Relaxed surfaces of Ag2SiCdTe2Se2 (C2)

Miller indices refer to the conventional cell with roughly a = 8.8 Å, b = 11.6 Å, c = 6.2 Å, beta = 135.0°. A slab's termination, or an adsorbate's site, needn't be the most stable one. Unless it was free, the lattice is the bulk crystal's, which may come from another functional.

A (100) slab (12 Ag, 6 Cd, 12 Se, 6 Si and 12 Te atoms), relaxed in r2SCAN+rVV10 with the first 16 atoms held:
48
Lattice="6.1648 0 0 0 11.6139 0 0 0 32.9542" pbc="T T F"
Se 1.687 1.192 13.536
Te 4.529 10.113 13.485
Cd 6.123 2.681 14.906
Ag 3.041 5.749 14.906
Ag 6.123 8.363 14.906
Si 3.041 11.56 14.906
Se 4.395 1.192 16.276
Te 1.553 10.113 16.326
Te 1.432 4.306 16.628
Se 4.755 6.999 16.678
Ag 3.027 2.556 18.048
Si 6.109 5.753 18.048
Cd 3.027 8.488 18.048
Ag 6.109 11.556 18.048
Se 1.299 6.999 19.419
Te 4.621 4.306 19.469
Te 4.043 10.072 7.042
Se 1.903 1.585 7.561
Cd 5.943 0.292 7.777
Si 2.994 0.031 8.772
Ag 5.728 9.078 8.89
Se 4.506 1.263 9.948
Te 0.908 3.958 10.09
Ag 3.184 5.249 10.085
Te 1.6 10.136 10.262
Se 4.915 7.028 10.415
Ag 2.885 2.725 11.606
Ag 6.023 0.059 11.788
Si 0.031 5.614 11.763
Cd 3.105 8.347 11.852
Te 4.585 4.27 13.184
Se 1.32 6.913 13.16
Se 1.665 1.106 19.794
Te 4.565 10.077 19.77
Cd 6.045 2.54 21.102
Ag 3.127 5.866 21.167
Si 2.954 11.421 21.191
Ag 0.1 8.532 21.348
Se 4.235 1.222 22.539
Te 1.385 4.329 22.693
Te 2.077 9.765 22.864
Ag 5.966 11.056 22.869
Se 4.644 7.07 23.007
Ag 3.422 3.271 24.064
Si 6.156 5.838 24.182
Cd 3.207 6.099 25.178
Se 1.082 7.392 25.394
Te 5.107 4.265 25.912
